Relaxed structures from a DFT study of trimethyl(pyrrolidino)silane adsorbed on diamond(100)-(2×1), with one H on each dimer atom

They can include metastable forms and reference structures, such as a clean host or a free molecule. Learned potentials proposed many of the starting structures, and made any amorphous part.

A slab (C135H49NSi), relaxed in r2SCAN+rVV10 with the first 64 atoms held:
186
Lattice="10.0616 0 0 0 10.0616 0 0 0 32" pbc="T T F"
H 0 0.053 5.001
H 2.515 0.054 5
H 5.031 0.055 5
H 7.546 0.054 5
H 0 2.539 5.028
H 2.516 2.54 5.028
H 5.031 2.541 5.029
H 7.546 2.54 5.028
H 0 5.085 5
H 2.516 5.085 5
H 5.031 5.085 5.001
H 7.546 5.085 5
H 0 7.57 5.028
H 2.517 7.57 5.029
H 5.031 7.57 5.028
H 7.545 7.57 5.029
C 0 0.473 6.012
C 2.515 0.473 6.011
C 5.031 0.474 6.012
C 7.546 0.473 6.011
C 0 2.096 6.029
C 2.515 2.097 6.029
C 5.031 2.097 6.03
C 7.546 2.097 6.029
C 0 5.504 6.012
C 2.515 5.504 6.012
C 5.031 5.504 6.012
C 7.546 5.504 6.012
C 0 7.127 6.03
C 2.516 7.127 6.03
C 5.031 7.127 6.029
C 7.546 7.127 6.03
C 1.258 0.11 6.818
C 3.773 0.11 6.818
C 6.288 0.11 6.818
C 8.804 0.11 6.818
C 1.258 2.446 6.843
C 3.773 2.446 6.844
C 6.289 2.446 6.844
C 8.804 2.446 6.843
C 1.258 5.141 6.818
C 3.773 5.141 6.819
C 6.288 5.141 6.819
C 8.804 5.141 6.818
C 1.258 7.477 6.843
C 3.774 7.477 6.843
C 6.288 7.477 6.843
C 8.804 7.477 6.843
C 1.258 3.808 7.638
C 3.773 3.808 7.638
C 6.289 3.808 7.638
C 8.804 3.808 7.638
C 1.258 8.839 7.638
C 3.773 8.839 7.638
C 6.288 8.839 7.638
C 8.804 8.839 7.638
C 1.258 1.258 7.823
C 3.773 1.258 7.823
C 6.288 1.258 7.823
C 8.804 1.258 7.823
C 1.258 6.289 7.823
C 3.773 6.289 7.824
C 6.288 6.289 7.824
C 8.804 6.289 7.823
C 0 3.809 8.563
C 2.516 3.809 8.563
C 5.031 3.808 8.563
C 7.546 3.809 8.563
C 0 8.839 8.563
C 2.515 8.839 8.563
C 5.031 8.84 8.563
C 7.546 8.839 8.563
C 0 1.261 8.675
C 2.516 1.261 8.675
C 5.031 1.261 8.675
C 7.546 1.261 8.675
C 0 6.292 8.675
C 2.515 6.292 8.675
C 5.031 6.292 8.675
C 7.546 6.292 8.675
C 0 2.556 9.456
C 2.516 2.556 9.456
C 5.031 2.556 9.457
C 7.546 2.556 9.457
C 0 7.587 9.456
C 2.515 7.587 9.457
C 5.031 7.587 9.457
C 7.546 7.587 9.457
C 0 0.008 9.569
C 2.515 0.008 9.569
C 5.031 0.009 9.569
C 7.546 0.008 9.569
C 0 5.039 9.568
C 2.515 5.039 9.568
C 5.031 5.039 9.569
C 7.546 5.039 9.569
C 1.258 2.558 10.307
C 3.773 2.559 10.309
C 6.288 2.558 10.308
C 8.804 2.558 10.308
C 1.257 7.589 10.308
C 3.773 7.589 10.308
C 6.288 7.589 10.308
C 8.804 7.589 10.308
C 1.258 0.009 10.494
C 3.773 0.009 10.494
C 6.288 0.009 10.494
C 8.804 0.009 10.495
C 1.258 5.04 10.493
C 3.773 5.04 10.494
C 6.288 5.04 10.494
C 8.804 5.04 10.494
C 1.258 1.372 11.289
C 3.773 1.371 11.29
C 6.288 1.371 11.289
C 8.804 1.371 11.29
C 1.258 3.707 11.31
C 3.773 3.707 11.314
C 6.288 3.707 11.313
C 8.805 3.707 11.313
C 1.257 6.402 11.287
C 3.773 6.402 11.288
C 6.288 6.402 11.289
C 8.804 6.401 11.289
C 1.258 8.738 11.313
C 3.773 8.738 11.313
C 6.288 8.738 11.313
C 8.804 8.737 11.313
C 0.001 1.723 12.102
C 2.515 1.722 12.102
C 5.031 1.722 12.103
C 7.546 1.721 12.102
C 0.001 3.347 12.12
C 2.514 3.345 12.119
C 5.031 3.345 12.12
C 7.546 3.345 12.119
C 0.001 6.75 12.103
C 2.515 6.751 12.1
C 5.031 6.752 12.102
C 7.546 6.752 12.102
C 0 8.374 12.12
C 2.516 8.375 12.119
C 5.031 8.375 12.12
C 7.546 8.375 12.12
H 0.005 1.277 13.103
H 2.514 1.28 13.105
H 5.031 1.281 13.106
H 7.544 1.278 13.104
H 0.012 3.778 13.125
H 2.506 3.766 13.13
H 5.032 3.763 13.132
H 7.543 3.767 13.13
H 0.005 6.303 13.103
H 2.512 6.306 13.099
H 5.032 6.311 13.105
H 7.543 6.312 13.104
H 2.517 8.796 13.13
H 5.03 8.794 13.131
H 7.547 8.794 13.132
H 10.061 8.796 13.131
H 8.908 2.458 14.692
H 3.521 5.083 14.739
H 8.75 5.191 14.693
H 1.363 7.46 14.748
H 1.195 2.72 14.94
C 9.218 2.628 15.726
N 0.495 4.607 15.653
C 9.139 4.995 15.704
C 0.6 3.138 15.76
C 3.387 4.982 15.818
C 1.439 7.377 15.833
H 7.36 3.76 16.059
H 3.525 3.928 16.072
H 2.272 8.007 16.16
H 9.094 1.692 16.272
C 8.422 3.792 16.311
H 4.187 5.545 16.307
H 8.991 5.909 16.286
H 0.526 7.795 16.264
Si 1.713 5.607 16.369
H 1.086 2.837 16.7
H 8.518 3.811 17.401
C 1.642 5.54 18.245
H 1.806 4.526 18.618
H 0.669 5.874 18.614
H 2.402 6.181 18.698

A slab (C135H49NSi), relaxed in r2SCAN+rVV10 with the first 64 atoms held:
186
Lattice="10.0616 0 0 0 10.0616 0 0 0 32" pbc="T T F"
H 0 0.053 5.001
H 2.515 0.054 5
H 5.031 0.055 5
H 7.546 0.054 5
H 0 2.539 5.028
H 2.516 2.54 5.028
H 5.031 2.541 5.029
H 7.546 2.54 5.028
H 0 5.085 5
H 2.516 5.085 5
H 5.031 5.085 5.001
H 7.546 5.085 5
H 0 7.57 5.028
H 2.517 7.57 5.029
H 5.031 7.57 5.028
H 7.545 7.57 5.029
C 0 0.473 6.012
C 2.515 0.473 6.011
C 5.031 0.474 6.012
C 7.546 0.473 6.011
C 0 2.096 6.029
C 2.515 2.097 6.029
C 5.031 2.097 6.03
C 7.546 2.097 6.029
C 0 5.504 6.012
C 2.515 5.504 6.012
C 5.031 5.504 6.012
C 7.546 5.504 6.012
C 0 7.127 6.03
C 2.516 7.127 6.03
C 5.031 7.127 6.029
C 7.546 7.127 6.03
C 1.258 0.11 6.818
C 3.773 0.11 6.818
C 6.288 0.11 6.818
C 8.804 0.11 6.818
C 1.258 2.446 6.843
C 3.773 2.446 6.844
C 6.289 2.446 6.844
C 8.804 2.446 6.843
C 1.258 5.141 6.818
C 3.773 5.141 6.819
C 6.288 5.141 6.819
C 8.804 5.141 6.818
C 1.258 7.477 6.843
C 3.774 7.477 6.843
C 6.288 7.477 6.843
C 8.804 7.477 6.843
C 1.258 3.808 7.638
C 3.773 3.808 7.638
C 6.289 3.808 7.638
C 8.804 3.808 7.638
C 1.258 8.839 7.638
C 3.773 8.839 7.638
C 6.288 8.839 7.638
C 8.804 8.839 7.638
C 1.258 1.258 7.823
C 3.773 1.258 7.823
C 6.288 1.258 7.823
C 8.804 1.258 7.823
C 1.258 6.289 7.823
C 3.773 6.289 7.824
C 6.288 6.289 7.824
C 8.804 6.289 7.823
C 0 3.809 8.563
C 2.516 3.809 8.563
C 5.031 3.809 8.563
C 7.546 3.809 8.563
C 0 8.839 8.563
C 2.515 8.839 8.563
C 5.03 8.839 8.563
C 7.546 8.839 8.563
C 0 1.261 8.675
C 2.515 1.261 8.675
C 5.03 1.261 8.675
C 7.546 1.261 8.675
C 0 6.292 8.675
C 2.515 6.292 8.675
C 5.03 6.292 8.675
C 7.546 6.292 8.675
C 0 2.556 9.456
C 2.515 2.556 9.456
C 5.031 2.556 9.457
C 7.546 2.556 9.456
C 0 7.587 9.456
C 2.516 7.587 9.457
C 5.031 7.587 9.457
C 7.546 7.587 9.457
C 0 0.008 9.569
C 2.515 0.008 9.569
C 5.031 0.008 9.569
C 7.546 0.008 9.569
C 0 5.039 9.568
C 2.515 5.039 9.569
C 5.031 5.039 9.569
C 7.546 5.039 9.569
C 1.258 2.559 10.307
C 3.773 2.558 10.308
C 6.289 2.558 10.307
C 8.804 2.558 10.308
C 1.258 7.589 10.308
C 3.773 7.589 10.309
C 6.288 7.589 10.308
C 8.804 7.589 10.308
C 1.258 0.009 10.494
C 3.773 0.009 10.495
C 6.288 0.009 10.493
C 8.804 0.009 10.494
C 1.258 5.04 10.494
C 3.773 5.04 10.495
C 6.288 5.04 10.494
C 8.804 5.04 10.494
C 1.257 1.372 11.287
C 3.773 1.371 11.289
C 6.288 1.371 11.287
C 8.804 1.371 11.29
C 1.257 3.707 11.312
C 3.773 3.707 11.313
C 6.289 3.707 11.313
C 8.804 3.707 11.313
C 1.258 6.401 11.289
C 3.773 6.402 11.29
C 6.288 6.402 11.289
C 8.804 6.402 11.288
C 1.258 8.737 11.313
C 3.773 8.738 11.315
C 6.288 8.737 11.312
C 8.804 8.738 11.314
C 0.001 1.722 12.102
C 2.514 1.722 12.101
C 5.032 1.72 12.101
C 7.545 1.72 12.102
C 0 3.344 12.119
C 2.515 3.345 12.119
C 5.031 3.343 12.12
C 7.546 3.343 12.12
C 0 6.752 12.102
C 2.515 6.752 12.103
C 5.032 6.752 12.104
C 7.546 6.752 12.101
C 0 8.374 12.12
C 2.514 8.374 12.12
C 5.032 8.376 12.122
C 7.545 8.375 12.119
H 0.007 1.284 13.104
H 2.506 1.284 13.103
H 5.04 1.273 13.1
H 7.538 1.278 13.102
H 0 3.763 13.131
H 2.514 3.765 13.13
H 5.033 3.763 13.132
H 7.546 3.763 13.132
H 2.515 6.311 13.105
H 5.032 6.31 13.106
H 7.548 6.305 13.101
H 10.06 6.311 13.105
H 0.004 8.792 13.132
H 2.509 8.79 13.132
H 5.043 8.795 13.134
H 7.537 8.797 13.129
H 3.674 0.078 14.455
H 8.799 0.072 14.565
H 6.233 1.914 15.013
H 3.91 2.41 15.048
H 7.143 7.425 15.058
C 3.649 0.283 15.526
C 8.833 0.236 15.644
H 8.806 1.315 15.817
C 4.196 1.684 15.812
H 4.656 8.422 15.83
N 5.938 0.034 15.934
H 2.626 0.142 15.878
C 5.726 1.491 15.887
H 9.796 9.929 16.006
C 7.419 7.594 16.101
C 4.661 9.444 16.22
H 8.408 7.158 16.26
Si 7.427 9.419 16.503
H 6.715 7.045 16.73
H 3.815 2.045 16.77
H 6.128 2.006 16.772
H 4.438 9.392 17.301
C 7.631 9.634 18.357
H 7.649 0.629 18.638
H 8.565 9.187 18.708
H 6.814 9.159 18.906

A slab (C135H49NSi), relaxed in r2SCAN+rVV10 with the first 64 atoms held:
186
Lattice="10.0616 0 0 0 10.0616 0 0 0 32" pbc="T T F"
H 0 0.053 5.001
H 2.515 0.054 5
H 5.031 0.055 5
H 7.546 0.054 5
H 0 2.539 5.028
H 2.516 2.54 5.028
H 5.031 2.541 5.029
H 7.546 2.54 5.028
H 0 5.085 5
H 2.516 5.085 5
H 5.031 5.085 5.001
H 7.546 5.085 5
H 0 7.57 5.028
H 2.517 7.57 5.029
H 5.031 7.57 5.028
H 7.545 7.57 5.029
C 0 0.473 6.012
C 2.515 0.473 6.011
C 5.031 0.474 6.012
C 7.546 0.473 6.011
C 0 2.096 6.029
C 2.515 2.097 6.029
C 5.031 2.097 6.03
C 7.546 2.097 6.029
C 0 5.504 6.012
C 2.515 5.504 6.012
C 5.031 5.504 6.012
C 7.546 5.504 6.012
C 0 7.127 6.03
C 2.516 7.127 6.03
C 5.031 7.127 6.029
C 7.546 7.127 6.03
C 1.258 0.11 6.818
C 3.773 0.11 6.818
C 6.288 0.11 6.818
C 8.804 0.11 6.818
C 1.258 2.446 6.843
C 3.773 2.446 6.844
C 6.289 2.446 6.844
C 8.804 2.446 6.843
C 1.258 5.141 6.818
C 3.773 5.141 6.819
C 6.288 5.141 6.819
C 8.804 5.141 6.818
C 1.258 7.477 6.843
C 3.774 7.477 6.843
C 6.288 7.477 6.843
C 8.804 7.477 6.843
C 1.258 3.808 7.638
C 3.773 3.808 7.638
C 6.289 3.808 7.638
C 8.804 3.808 7.638
C 1.258 8.839 7.638
C 3.773 8.839 7.638
C 6.288 8.839 7.638
C 8.804 8.839 7.638
C 1.258 1.258 7.823
C 3.773 1.258 7.823
C 6.288 1.258 7.823
C 8.804 1.258 7.823
C 1.258 6.289 7.823
C 3.773 6.289 7.824
C 6.288 6.289 7.824
C 8.804 6.289 7.823
C 0 3.808 8.563
C 2.515 3.809 8.563
C 5.031 3.809 8.563
C 7.546 3.809 8.563
C 0 8.839 8.563
C 2.515 8.839 8.563
C 5.031 8.839 8.564
C 7.546 8.839 8.563
C 0 1.261 8.675
C 2.515 1.261 8.675
C 5.031 1.261 8.675
C 7.546 1.261 8.675
C 0 6.292 8.674
C 2.515 6.292 8.675
C 5.031 6.292 8.675
C 7.546 6.292 8.675
C 0 2.555 9.456
C 2.515 2.555 9.457
C 5.031 2.555 9.457
C 7.546 2.555 9.456
C 0 7.587 9.456
C 2.515 7.587 9.457
C 5.031 7.587 9.457
C 7.546 7.587 9.457
C 0 0.008 9.569
C 2.515 0.008 9.569
C 5.031 0.008 9.569
C 7.546 0.008 9.569
C 0 5.039 9.568
C 2.515 5.039 9.568
C 5.031 5.039 9.569
C 7.546 5.039 9.568
C 1.257 2.558 10.307
C 3.773 2.558 10.308
C 6.289 2.558 10.308
C 8.804 2.558 10.308
C 1.257 7.589 10.308
C 3.773 7.589 10.309
C 6.288 7.589 10.309
C 8.804 7.589 10.308
C 1.258 0.009 10.494
C 3.773 0.009 10.495
C 6.288 0.009 10.495
C 8.804 0.009 10.495
C 1.258 5.04 10.493
C 3.773 5.04 10.493
C 6.289 5.04 10.493
C 8.804 5.04 10.493
C 1.258 1.371 11.289
C 3.773 1.372 11.29
C 6.289 1.372 11.29
C 8.804 1.371 11.29
C 1.258 3.707 11.312
C 3.773 3.708 11.311
C 6.289 3.708 11.311
C 8.804 3.707 11.312
C 1.257 6.402 11.289
C 3.773 6.402 11.289
C 6.288 6.401 11.29
C 8.804 6.402 11.288
C 1.257 8.737 11.312
C 3.773 8.737 11.314
C 6.288 8.737 11.315
C 8.804 8.737 11.313
C 0 1.722 12.103
C 2.515 1.722 12.102
C 5.031 1.724 12.104
C 7.546 1.723 12.103
C 0 3.345 12.119
C 2.515 3.346 12.117
C 5.031 3.348 12.119
C 7.547 3.346 12.118
C 5.03 6.75 12.105
C 0 6.752 12.102
C 2.515 6.751 12.102
C 7.547 6.75 12.102
C 0 8.375 12.12
C 2.514 8.375 12.118
C 5.03 8.374 12.121
C 7.547 8.374 12.12
H 0.001 1.281 13.105
H 2.513 1.28 13.105
H 5.033 1.28 13.106
H 7.545 1.283 13.106
H 0.001 3.765 13.13
H 2.513 3.77 13.126
H 5.03 3.78 13.124
H 7.548 3.768 13.128
H 0 6.311 13.105
H 2.515 6.306 13.103
H 5.026 6.302 13.105
H 7.549 6.305 13.102
H 0.001 8.793 13.131
H 2.511 8.8 13.127
H 5.029 8.797 13.132
H 7.55 8.795 13.131
H 3.821 2.649 14.681
H 6.429 7.463 14.769
H 3.344 7.623 14.835
H 6.332 3.945 15.055
H 2.705 4.706 15.23
C 3.751 2.854 15.752
N 4.7 5.022 15.891
C 6.462 7.362 15.855
C 3.406 7.631 15.925
C 5.8 4.05 16.01
C 3.409 4.324 15.977
H 5.691 1.859 16.055
H 7.331 6.748 16.105
H 3.006 2.18 16.177
H 3.493 8.672 16.248
H 2.462 7.243 16.317
H 6.631 8.356 16.278
C 5.129 2.73 16.397
Si 4.872 6.631 16.506
H 6.542 4.358 16.756
H 2.934 4.45 16.964
H 5.028 2.666 17.484
C 4.923 6.642 18.383
H 5.765 6.058 18.763
H 4.009 6.218 18.807
H 5.026 7.657 18.775
